Relaxed structures: amorphous SiO2/HfO2 with an oxide layer of 75% Ac and 25% Ti

Each slab has the added oxide between SiO2 below and HfO2 above. Learned potentials melted, quenched and relaxed it. DFT then relaxed only its middle, for up to 12 steps.

A slab (Ac6Hf24O109Si24Ti2), relaxed in r2SCAN:
165
Lattice="10.5 0 0 0 10.5 0 0 0 30" pbc="T T F"
O 4.412 6.795 5.435
O 7.144 5.593 5.536
O 6.762 8.245 5.574
O 9.366 8.758 5.583
O 7.743 0.365 5.769
O 1.712 7.989 5.765
Si 6.051 6.814 5.95
O 9.973 4.476 6.017
O 1.966 5.513 5.971
Si 2.872 6.86 6.155
Si 7.913 9.271 6.163
O 7.751 3.126 6.314
Si 8.308 4.665 6.34
O 5.55 1.588 6.444
Si 0.274 8.526 6.403
Si 7.18 1.645 6.644
Si 0.908 4.649 6.877
O 0.64 10.018 6.894
O 3.124 0.401 6.995
O 1.903 3.441 7.4
Si 4.538 0.977 7.562
O 5.881 6.712 7.562
O 10.245 7.582 7.603
O 8.402 5.485 7.737
O 3.268 7.054 7.733
O 7.734 9.245 7.812
Si 1.796 0.036 7.865
O 4.245 4.676 7.937
O 7.498 1.3 8.222
O 0.429 5.288 8.309
Si 4.544 6.226 8.32
Si 3.195 3.532 8.412
Si 9.655 6.299 8.388
O 5.365 10.351 8.413
O 4.045 2.17 8.52
O 1.057 1.199 8.76
Si 6.973 10.341 8.771
O 2.264 9.379 8.911
O 4.741 6.646 9.831
O 9.123 6.619 9.88
O 2.972 3.891 9.981
Si 0.509 1.325 10.298
O 9.458 1.542 10.332
O 7.208 10.165 10.318
Si 2.28 9.453 10.52
O 3.709 10.115 10.936
O 1.085 10.444 11.041
O 1.118 2.606 11.139
O 2.241 7.941 11.102
Ac 7.455 1.905 11.334
O 6.797 6.03 11.314
Si 8.424 6.471 11.35
Si 5.357 6.781 11.296
Si 2.122 3.849 11.356
O 1.622 5.411 11.491
O 5.547 8.331 11.803
Si 2.507 6.642 12.037
O 9.202 5.263 12.094
O 8.438 7.873 12.11
O 4.113 6.227 12.189
Si 4.639 9.699 12.18
O 5.812 0.221 12.518
Ti 7.404 9.348 12.612
O 8.556 0.174 12.701
O 2.866 3.617 12.798
O 8.705 2.909 13.145
Si 9.398 4.34 13.435
O 3.612 9.38 13.397
O 2.134 7.074 13.547
O 0.464 3.93 13.773
Si 2.026 3.555 14.233
Ac 10.076 1.13 14.31
Si 2.697 8.382 14.346
O 6.997 9.028 14.325
O 1.915 2.019 14.718
O 8.784 5.048 14.714
O 1.365 9.301 14.671
O 4.962 2.462 15.416
O 2.517 4.491 15.447
O 8.066 1.19 15.634
O 3.616 8.058 15.6
O 9.425 9.21 15.74
Ac 3.528 0.679 16.087
Si 0.515 9.181 16.135
Hf 7.44 9.682 16.182
Ac 4.462 5.861 16.261
Hf 6.592 2.392 16.42
Ac 8.911 6.503 16.464
O 0.967 0.139 16.681
O 0.814 7.717 16.698
O 6.773 7.729 16.754
O 5.976 0.415 16.882
O 6.569 4.333 16.907
Ac 1.37 3.996 17.967
O 2.69 1.863 18.128
O 2.724 6.099 18.197
O 7.805 9.526 18.319
O 7.67 2.351 18.404
O 10.4 5.969 18.418
O 10.437 2.106 18.481
O 5.288 2.423 18.495
O 2.517 9.307 18.48
O 5.289 5.871 18.575
O 7.767 5.853 18.586
O 10.479 9.265 18.647
Hf 1.208 0.487 18.84
Hf 1.302 7.59 18.802
O 5.28 9.319 18.779
Ti 6.572 4.171 18.925
Hf 6.51 7.626 18.889
Hf 6.466 0.605 18.987
O 2.798 4.029 19.912
Hf 3.844 2.308 19.983
Hf 9.148 2.355 20.01
Hf 3.85 5.821 20.038
Hf 9.196 5.8 20.084
Hf 3.784 9.303 20.114
Hf 9.104 9.378 20.08
O 7.91 4.056 20.219
O 7.979 7.687 20.248
O 2.681 0.597 20.321
O 7.961 0.609 20.334
O 2.694 7.533 20.332
O 10.41 4.082 20.443
O 10.479 0.567 20.529
O 5.196 0.656 20.541
O 5.294 4.116 20.453
O 0.013 7.513 20.506
O 5.22 7.515 20.541
O 4.074 2.33 22.192
O 9.328 2.329 22.168
O 4.074 5.83 22.191
O 9.327 5.828 22.168
O 4.073 9.329 22.192
O 9.327 9.328 22.168
O 1.356 2.322 22.377
O 6.601 2.332 22.376
O 1.355 5.824 22.375
O 6.601 5.829 22.376
O 1.356 9.325 22.378
O 6.599 9.33 22.378
Hf 0.242 0.574 22.656
Hf 5.486 0.58 22.673
Hf 0.242 4.074 22.653
Hf 5.486 4.079 22.674
Hf 0.241 7.575 22.653
Hf 5.486 7.578 22.674
Hf 2.821 2.323 23.775
Hf 8.078 2.329 23.756
Hf 2.82 5.824 23.773
Hf 8.078 5.827 23.756
Hf 2.822 9.323 23.775
Hf 8.077 9.328 23.756
O 4.117 0.577 24.148
O 9.369 0.578 24.124
O 4.117 4.077 24.149
O 9.372 4.075 24.124
O 4.117 7.575 24.148
O 9.371 7.579 24.123
O 1.673 0.573 24.196
O 6.93 0.581 24.191
O 1.674 4.074 24.191
O 6.932 4.08 24.192
O 1.673 7.573 24.191
O 6.932 7.578 24.19

A slab (Ac6Hf24O109Si24Ti2), relaxed in r2SCAN:
165
Lattice="10.5 0 0 0 10.5 0 0 0 30" pbc="T T F"
O 4.008 6.889 5.421
O 1.86 5.415 5.547
O 0.987 2.714 5.559
O 1.375 8.033 5.605
O 0.278 0.039 5.751
O 5.607 4.732 5.791
O 6.736 7.254 5.806
Si 2.464 6.873 6.018
O 9.162 8.438 5.959
O 5.872 1.86 6.142
Si 5.41 6.345 6.115
Si 0.933 4.253 6.18
O 9.908 4.815 6.286
Si 0.179 8.973 6.258
Si 1.073 1.298 6.41
O 6.916 9.828 6.404
O 2.594 0.757 6.632
Si 6.163 3.413 6.608
O 7.766 3.491 6.627
Si 7.649 8.38 6.596
Si 6.219 0.589 7.139
Si 8.824 4.387 7.426
O 2.664 7.051 7.638
O 1.383 4.031 7.71
O 5.21 6.527 7.713
O 4.829 0.07 7.835
O 0.527 1.597 7.94
O 0.377 8.959 7.856
Si 3.307 0.58 8.087
O 5.564 3.476 8.109
O 8.032 5.595 8.106
O 7.77 8.082 8.207
O 7.292 1.156 8.251
Si 3.836 6.4 8.565
O 3.392 2.081 8.709
Si 0.557 3.048 8.689
O 9.531 3.603 8.667
O 3.46 4.846 8.687
Si 4.21 3.451 8.973
Si 8.465 6.87 9.001
O 2.446 10.055 9.049
O 10.02 6.782 9.303
Si 1.077 9.131 9.308
Si 7.311 1.369 9.903
O 4.065 7.013 10.003
O 1.085 3.143 10.174
O 0.001 9.894 10.194
O 7.013 2.936 10.328
O 7.695 6.865 10.417
O 1.687 8.022 10.37
O 6.249 0.26 10.501
O 4.545 3.408 10.564
O 8.688 1.069 10.665
Ac 0.341 5.498 11.147
Si 9.77 0.124 11.436
Si 5.974 3.687 11.375
Hf 3.353 8.096 11.443
O 3.994 9.996 11.509
O 5.678 8.156 11.621
O 6.112 5.338 11.658
Si 6.748 6.852 11.69
Si 5.627 9.888 11.729
Ac 2.426 1.879 11.77
O 2.49 4.408 12.111
O 0.306 1.003 12.259
O 8.926 9.536 12.357
O 5.966 2.91 12.738
O 10.384 7.366 12.856
O 3.168 6.836 13.008
O 7.694 7.198 12.964
O 10.151 4.105 13.076
Si 9.01 8.149 13.244
O 6.094 10.29 13.163
Si 2.972 5.241 13.372
O 2.082 9.72 13.682
Ac 7.088 1.54 14.32
O 3.248 1.993 14.296
O 4.116 4.549 14.265
O 1.656 5.366 14.369
Si 0.193 4.566 14.478
O 9.132 8.441 14.854
Ti 2.516 0.333 14.978
Ac 1.135 7.798 14.998
Si 3.992 3.198 15.204
O 9.867 5.792 15.17
O 8.931 0.414 15.57
O 5.435 2.711 15.703
O 0.415 3.484 15.691
O 3.538 9.619 15.922
O 1.08 0.611 15.975
O 6.53 10.033 16.184
O 8.295 3.291 16.269
O 3.047 3.532 16.468
Hf 9.962 1.771 16.551
Hf 8.359 9.219 16.638
Hf 8.633 5.251 16.668
O 7.662 7.094 16.753
Ti 4.946 9.903 17.043
O 1.705 6.367 17.21
Hf 1.513 4.269 17.497
O 4.61 0.951 17.885
O 10.085 8.561 17.896
O 8.769 1.056 18.079
Ac 6.318 2.887 18.117
O 10.067 5.064 18.065
O 5.013 8.379 18.103
O 0.591 2.335 18.206
O 5.101 5.427 18.206
O 7.534 5.057 18.352
Hf 6.553 6.919 18.538
O 7.562 8.964 18.605
Hf 1.325 7.615 18.733
O 2.394 9.322 19.014
O 2.539 4.044 19.14
Ac 3.053 1.531 19.696
Hf 9.63 1.802 19.738
O 8.097 3.117 19.824
Hf 4.035 5.187 19.828
Hf 9.09 8.616 19.813
Hf 9.001 4.947 19.868
O 2.779 6.856 19.86
Hf 4.046 8.599 19.912
O 8.026 6.835 19.979
O 0.029 7.092 20.211
O 4.965 3.391 20.252
O 5.309 6.95 20.347
O 10.177 10.39 20.322
O 0.003 3.546 20.412
O 4.838 10.356 20.391
O 3.922 1.659 21.995
O 9.172 1.663 21.983
O 3.921 5.159 21.995
O 9.175 5.165 21.98
O 3.918 8.666 21.995
O 9.172 8.673 21.981
O 1.204 1.664 22.186
O 6.45 1.661 22.189
O 1.204 5.161 22.183
O 6.45 5.164 22.181
O 1.201 8.665 22.188
O 6.447 8.664 22.182
Hf 0.089 3.411 22.466
Hf 5.336 3.412 22.475
Hf 0.091 6.913 22.464
Hf 5.335 6.913 22.476
Hf 0.087 10.415 22.468
Hf 5.333 10.412 22.478
Hf 2.673 1.66 23.581
Hf 7.927 1.661 23.571
Hf 2.672 5.158 23.579
Hf 7.926 5.164 23.566
Hf 2.671 8.662 23.581
Hf 7.925 8.664 23.567
O 9.22 3.414 23.937
O 9.223 6.916 23.934
O 9.221 10.415 23.944
O 1.525 3.413 24.002
O 3.97 3.408 23.951
O 6.78 3.416 23.997
O 1.528 6.91 23.997
O 3.97 6.911 23.951
O 6.781 6.914 23.995
O 1.526 10.413 24.002
O 3.969 10.411 23.956
O 6.779 10.41 24

A slab (Ac6Hf24O109Si24Ti2), relaxed in r2SCAN:
165
Lattice="10.5 0 0 0 10.5 0 0 0 30" pbc="T T F"
O 7.545 0.778 5.409
O 10.329 0.141 5.525
O 1.851 8.677 5.637
O 4.796 1.503 5.753
O 2.276 0.732 5.903
O 6.737 3.185 5.921
O 2.401 5.958 5.855
Si 8.825 0.057 6.137
O 4.416 7.71 6.138
O 8.548 8.969 6.132
Si 6.364 1.635 6.166
Si 1.202 10.078 6.23
O 6.147 5.694 6.333
Si 2.773 7.508 6.29
O 2.776 3.269 6.413
Si 3.366 1.736 6.52
Si 2.027 4.667 6.823
O 0.393 4.509 6.869
Si 6.69 4.343 7.033
O 9.346 6.672 7.073
Si 5.548 6.995 7.094
Si 8.456 7.984 7.398
O 8.212 4.478 7.576
O 6.854 7.806 7.606
O 8.913 0.657 7.669
O 6.475 1.238 7.748
Si 9.656 5.201 7.684
O 0.888 9.844 7.821
O 2.497 7.604 7.89
O 3.584 1.217 8.035
O 5.593 3.934 8.176
O 2.55 5.073 8.311
O 4.798 6.534 8.455
Si 7.773 1.135 8.732
O 9.142 8.653 8.703
Si 3.217 6.475 8.801
Si 0.05 9.358 9.123
O 10.115 5.268 9.232
O 7.515 2.556 9.504
Si 3.535 1.079 9.608
Si 5.952 3.098 9.572
O 7.556 0.01 9.879
O 10.456 0.305 9.948
O 2.219 1.831 10.103
O 4.892 1.904 10.071
O 0.988 8.467 10.057
O 3.38 9.989 10.133
O 3.113 7.166 10.265
O 10.411 2.867 10.614
Si 2.511 8.639 10.577
Si 10.159 4.498 10.694
Si 0.767 1.477 10.784
O 5.941 4.191 10.751
O 0.953 5.186 11.432
Si 7.465 10.206 11.473
O 3.502 4.699 11.562
O 8.891 4.785 11.605
O 6.492 8.935 11.734
Si 5.059 5.006 11.835
O 5.271 6.605 11.765
O 8.932 9.707 11.996
O 2.406 8.777 12.202
O 6.974 1.024 12.252
O 1.113 1.065 12.295
Si 2.157 4.88 12.474
Si 5.774 7.865 12.729
O 0.135 7.91 13.087
O 5.477 4.327 13.272
O 2.347 6.325 13.347
Si 1.755 7.836 13.386
Si 9.61 9.214 13.371
Hf 6.501 2.507 13.502
O 1.956 3.671 13.458
O 4.658 8.608 13.611
Ac 3.398 0.323 13.682
Ac 8.752 5.878 13.695
O 6.604 6.99 13.803
Ac 10.487 2.423 14.215
O 8.077 3.202 14.239
O 10.275 10.281 14.348
O 8.498 8.574 14.382
O 5.541 1.47 14.836
O 2.144 8.578 14.778
O 10.238 4.837 15.07
Ac 4.757 6.194 15.185
O 2.414 1.501 15.388
Hf 9.241 9.329 16.138
O 10.345 7.615 16.321
O 8.844 0.908 16.36
O 3.419 4.558 16.462
O 0.393 2.734 16.707
O 6.782 5.988 16.716
Hf 2.578 2.818 16.825
Hf 1.654 8.295 16.803
O 3.4 7.186 16.959
O 0.439 10.07 16.955
Ac 6.554 0.978 17.358
Ac 10.14 5.232 17.38
Ti 10.275 1.244 17.559
O 8.117 9.259 17.847
O 4.179 2.031 17.851
O 8.091 4.063 18.273
O 1.825 4.227 18.38
Hf 3.252 5.719 18.389
Ti 6.949 5.658 18.42
O 2.211 9.374 18.42
O 1.318 6.917 18.483
O 4.972 9.915 18.505
O 1.572 1.592 18.609
O 5.1 4.819 18.639
O 8.674 6.562 18.941
Hf 3.32 0.5 18.994
O 9.233 1.513 19.017
O 6.36 7.23 19.335
O 6.529 2.014 19.533
Hf 8.367 8.379 19.668
O 3.52 7.149 19.862
Hf 8.361 3.06 19.975
Hf 5.055 3.279 20.019
Hf 1.7 8.243 19.991
Hf 5.101 8.529 20.009
Hf 1.678 3.111 20.068
O 10.277 8.979 20.237
O 3.429 1.901 20.41
O 10.287 3.893 20.393
O 3.211 4.426 20.481
O 6.848 9.489 20.543
O 6.781 4.349 20.569
O 3.259 9.633 20.586
O 1.54 3.099 22.158
O 5.041 3.098 22.156
O 8.544 3.1 22.154
O 5.042 8.348 22.151
O 1.533 8.35 22.151
O 8.552 8.35 22.151
O 1.54 0.377 22.345
O 5.042 0.374 22.347
O 8.543 0.377 22.342
O 1.539 5.625 22.347
O 5.04 5.623 22.348
O 8.541 5.626 22.343
Hf 3.288 4.509 22.641
Hf 6.791 4.51 22.638
Hf 10.289 4.508 22.639
Hf 3.289 9.763 22.634
Hf 6.794 9.761 22.633
Hf 10.291 9.758 22.636
Hf 1.54 1.843 23.74
Hf 5.042 1.845 23.738
Hf 8.543 1.844 23.736
Hf 1.538 7.097 23.735
Hf 5.041 7.096 23.734
Hf 8.543 7.096 23.734
O 3.291 3.139 24.113
O 6.793 3.138 24.109
O 10.287 3.136 24.112
O 3.287 8.389 24.102
O 6.794 8.389 24.102
O 10.292 8.388 24.114
O 3.291 0.697 24.162
O 6.792 0.696 24.161
O 10.291 0.693 24.163
O 3.289 5.95 24.163
O 6.791 5.948 24.161
O 10.288 5.944 24.163

A slab (Ac6Hf24O109Si24Ti2), relaxed in r2SCAN:
165
Lattice="10.5 0 0 0 10.5 0 0 0 30" pbc="T T F"
O 6.318 6.711 5.427
O 3.939 5.173 5.45
O 8.316 8.392 5.606
O 9.181 1.003 5.747
O 1.421 1.264 5.681
O 1.202 4.577 5.746
O 3.978 0.631 5.882
O 8.992 4.563 5.944
O 5.67 9.144 5.914
O 0.269 9.429 5.882
O 10.44 6.802 5.953
O 6.534 1.057 6.106
Si 5.37 5.598 6.119
Si 6.825 8.054 6.189
Si 0.126 0.5 6.265
O 6.305 4.277 6.275
Si 2.709 4.539 6.338
Si 9.786 8.22 6.312
Si 10.389 5.257 6.426
Si 5.329 0.082 6.556
Si 2.78 1.459 6.55
O 3.137 3.019 6.635
Si 7.97 1.132 6.829
Si 7.769 4.099 6.934
O 8.038 2.604 7.464
O 4.993 6.322 7.519
O 2.613 5.385 7.722
O 7.034 8.044 7.817
O 0.086 0.824 7.877
O 9.595 8.329 7.927
O 8.042 10.459 7.941
O 2.591 0.856 8.051
O 10.423 5.112 8.061
O 5.168 0.045 8.179
O 7.86 4.992 8.283
Si 8.206 8.943 8.506
Si 3.793 6.082 8.563
Si 1.27 0.757 8.978
Si 9.235 4.966 9.153
O 3.478 7.45 9.362
O 4.142 4.774 9.496
Si 5.265 0.524 9.746
O 1.256 2.088 9.867
O 4.664 2.078 9.888
O 1.164 9.964 9.926
O 9.312 6.331 10.051
O 8.064 8.633 10.081
O 9.386 3.765 10.199
O 6.728 0.734 10.449
Si 4.315 3.554 10.522
O 4.549 9.72 10.472
Si 3.875 8.245 10.753
Si 8.292 7.226 10.909
O 7.019 6.274 11.186
Si 1.711 2.22 11.405
O 3.017 3.18 11.472
Si 1.49 9.816 11.524
O 5.323 4.284 11.591
O 4.681 7.127 11.591
O 2.549 8.6 11.651
Si 9.443 3.51 11.816
O 2.114 0.758 11.985
Si 7.283 1.113 11.956
O 8.257 2.418 12.032
Si 5.682 5.89 12.027
O 0.446 2.874 12.145
O 8.802 7.74 12.362
O 0.176 9.538 12.373
O 8.154 10.354 12.49
O 9.559 4.788 12.78
O 5.988 1.346 12.909
O 2.604 5.427 13.043
Si 9.203 9.224 12.987
Ti 1.055 4.759 13.596
O 5.72 5.763 13.607
O 4.743 9.188 13.943
Ac 4.243 3.524 14.065
Ti 5.476 0.189 14.366
O 1.77 3.364 14.471
O 9.166 8.976 14.548
Ac 3.45 7.253 14.706
O 0.686 5.927 14.917
Ac 8.74 6.461 14.993
O 4.349 1.244 15.39
O 6.756 0.273 15.646
O 9.347 4.024 15.792
O 0.762 0.341 15.875
O 3.645 4.836 15.927
O 6.13 3.464 16.212
O 5.219 7.014 16.174
Ac 9.039 10.384 16.702
Ac 1.26 3.881 16.846
O 7.399 5.693 16.883
O 2.547 8.38 16.852
Hf 5.684 1.552 17.021
Hf 5.301 5.304 16.973
O 8.666 8.062 17.24
Hf 1.999 10.375 17.203
Hf 8.283 3.831 17.334
O 2.498 1.734 17.88
O 7.498 1.933 17.862
O 9.923 2.663 18.181
O 1.322 5.965 18.292
O 9.34 5.32 18.438
O 0.417 9.926 18.365
O 5.626 10.419 18.364
O 4.853 2.615 18.536
O 4.071 5.921 18.521
Hf 7.976 6.896 18.605
Hf 2.631 7.386 18.631
O 6.651 4.902 19.173
O 2.955 9.464 19.194
O 6.297 7.668 19.52
Hf 3.183 2.369 19.709
O 1.591 3.676 19.759
Hf 4.888 9.448 19.879
Hf 0.111 5.805 19.957
Hf 0.034 2.369 20.053
Ac 6.644 2.531 20.143
Hf 5.22 5.921 20.154
O 1.26 7.664 20.151
O 9.163 7.194 20.308
Hf 0.909 9.71 20.259
O 1.692 1.049 20.379
O 9.578 0.582 20.589
O 4.395 0.785 20.634
O 3.999 7.566 20.58
O 4.314 4.049 20.651
O 9.448 4.01 20.667
O 0.18 2.353 22.244
O 5.431 2.353 22.247
O 0.181 5.862 22.242
O 5.431 5.858 22.246
O 0.182 9.36 22.243
O 5.431 9.359 22.246
O 2.903 2.363 22.44
O 8.152 2.364 22.44
O 2.903 5.862 22.441
O 8.152 5.862 22.438
O 2.903 9.361 22.439
O 8.155 9.361 22.439
Hf 4.019 0.612 22.729
Hf 9.269 0.612 22.727
Hf 4.017 4.113 22.733
Hf 9.266 4.114 22.729
Hf 4.018 7.613 22.73
Hf 9.269 7.612 22.727
Hf 1.433 2.359 23.829
Hf 6.683 2.36 23.831
Hf 1.432 5.861 23.828
Hf 6.683 5.861 23.831
Hf 1.432 9.361 23.828
Hf 6.684 9.36 23.83
O 0.139 0.612 24.2
O 5.39 0.613 24.202
O 0.14 4.113 24.198
O 5.39 4.111 24.204
O 0.139 7.613 24.2
O 5.39 7.615 24.202
O 2.58 0.611 24.253
O 7.831 0.611 24.253
O 2.58 4.111 24.256
O 7.831 4.113 24.256
O 2.58 7.611 24.254
O 7.832 7.61 24.255

A slab (Ac6Hf24O109Si24Ti2), relaxed in r2SCAN:
165
Lattice="10.5 0 0 0 10.5 0 0 0 30" pbc="T T F"
O 1.486 5.811 5.278
O 2.027 2.975 5.534
O 1.448 0.438 5.571
O 0.643 8.482 5.634
O 3.98 1.221 5.949
O 9.312 0.175 5.952
O 10.128 4.132 6.03
Si 1.259 4.335 5.991
O 6.756 0.891 6.114
Si 1.515 7.2 6.187
O 5.111 9.277 6.195
Si 0.287 9.986 6.194
Si 2.407 1.551 6.267
O 3.102 7.544 6.401
Si 5.26 0.381 6.52
Si 8.188 0.898 6.926
Si 4.492 8.036 7.079
O 7.865 5.227 7.207
O 8.543 2.497 7.253
Si 9.067 4.085 7.286
O 5.612 6.841 7.274
O 1.867 4.511 7.494
O 0.76 6.857 7.593
O 0.387 9.993 7.817
O 2.063 1.444 7.898
O 5.217 0.581 8.12
Si 6.961 6.324 8.073
O 8.077 10.421 8.272
Si 0.943 5.465 8.414
O 10.018 4.666 8.537
O 7.754 7.709 8.505
O 4.125 8.691 8.535
Si 0.948 0.635 8.818
Si 7.72 9.153 9.221
Si 4.861 9.972 9.228
O 10.473 1.835 9.437
O 6.705 5.496 9.428
O 6.256 9.429 9.848
O 1.475 5.64 9.922
O 1.5 10.303 10.072
O 8.331 3.378 10.286
O 3.994 0.111 10.419
O 8.783 8.983 10.404
O 5.787 3.294 10.517
Si 6.977 4.311 10.527
Si 9.721 2.641 10.676
O 9.98 6.715 11.222
Si 2.657 9.957 11.172
O 0.072 3.916 11.323
Si 0.558 5.492 11.261
O 2.843 8.387 11.442
Ac 3.932 2.769 11.714
Si 9.24 8.103 11.683
O 9.569 1.491 11.828
O 3.84 5.349 11.794
O 7.157 5.2 11.922
O 2.479 0.457 12.414
Ti 3.617 6.92 12.405
O 10.084 9.271 12.452
O 1.428 5.679 12.601
O 5.394 7.367 12.564
O 7.989 7.612 12.59
Si 6.762 6.556 12.76
Si 9.723 0.299 12.931
O 5.19 1.815 13.401
O 8.342 0.14 13.787
O 2.57 2.811 13.797
O 0.334 0.664 14.032
Si 1.349 6.298 14.145
Ti 2.136 1.105 14.239
O 10.452 7.05 14.228
O 2.728 7.181 14.175
O 6.79 6.012 14.309
O 7.888 2.632 14.828
Ac 9.001 4.658 14.778
O 3.719 0.188 14.932
Si 4.995 1.296 14.896
Si 7.864 1.06 15.066
O 1.302 5.049 15.21
O 4.386 5.019 15.191
O 6.356 0.573 15.47
Si 5.756 5.729 15.631
Hf 2.975 3.642 15.699
O 1.788 1.887 15.913
O 4.564 2.438 15.967
Ac 9.682 8.679 15.951
O 8.899 0.736 16.302
O 5.459 7.117 16.377
Ac 3.479 8.555 16.481
O 6.817 4.883 16.557
O 9.465 6.263 16.625
O 0.952 9.99 16.744
O 10.008 3.393 16.751
Hf 0.293 1.34 17.155
O 7.555 9.021 17.248
O 1.904 6.855 17.427
O 2.12 3.888 17.515
Hf 0.401 5.145 17.497
Ac 7.505 2.906 17.979
Ac 7.465 6.786 18.268
O 9.233 1.235 18.82
O 9.503 8.474 18.794
O 9.152 4.757 18.863
O 4.148 8.08 18.852
Hf 7.977 10.009 18.867
O 1.176 1.565 18.968
O 3.86 1.749 18.991
O 6.525 0.884 19.122
O 3.761 4.922 19.233
Hf 2.665 6.74 19.324
Hf 2.566 3.156 19.409
O 1.08 5.379 19.467
O 6.225 3.344 20.037
O 6.951 8.831 20.056
O 6.229 6.39 20.275
O 1.566 8.104 20.259
Hf 5.103 1.469 20.428
Hf 10.316 1.555 20.556
Hf 5.144 8.293 20.633
Hf 10.222 8.314 20.62
Hf 10.087 4.728 20.652
Hf 5.122 4.842 20.698
O 1.049 3.203 20.822
O 9.44 10.182 21.025
O 9.03 3.018 21.098
O 9.31 6.583 21.115
O 4.348 10.129 21.072
O 3.846 3.099 21.172
O 3.823 6.669 21.174
O 5.128 1.359 22.79
O 10.375 1.369 22.778
O 5.132 4.862 22.788
O 10.377 4.866 22.782
O 5.133 8.354 22.793
O 10.38 8.363 22.783
O 2.602 1.355 22.974
O 7.848 1.369 22.982
O 2.602 4.854 22.976
O 7.85 4.871 22.987
O 2.606 8.353 22.981
O 7.851 8.366 22.985
Hf 3.718 3.106 23.267
Hf 8.964 3.119 23.267
Hf 3.72 6.602 23.271
Hf 8.966 6.618 23.271
Hf 3.718 10.105 23.273
Hf 8.963 10.118 23.265
Hf 1.128 1.357 24.362
Hf 6.38 1.364 24.376
Hf 1.129 4.855 24.366
Hf 6.379 4.864 24.378
Hf 1.13 8.355 24.367
Hf 6.381 8.362 24.38
O 5.085 3.114 24.745
O 10.336 3.114 24.738
O 10.334 6.613 24.744
O 10.333 10.118 24.736
O 2.277 3.103 24.789
O 7.528 3.116 24.798
O 2.275 6.602 24.79
O 5.082 6.606 24.753
O 7.528 6.618 24.804
O 2.273 10.104 24.79
O 5.082 10.111 24.751
O 7.525 10.116 24.795
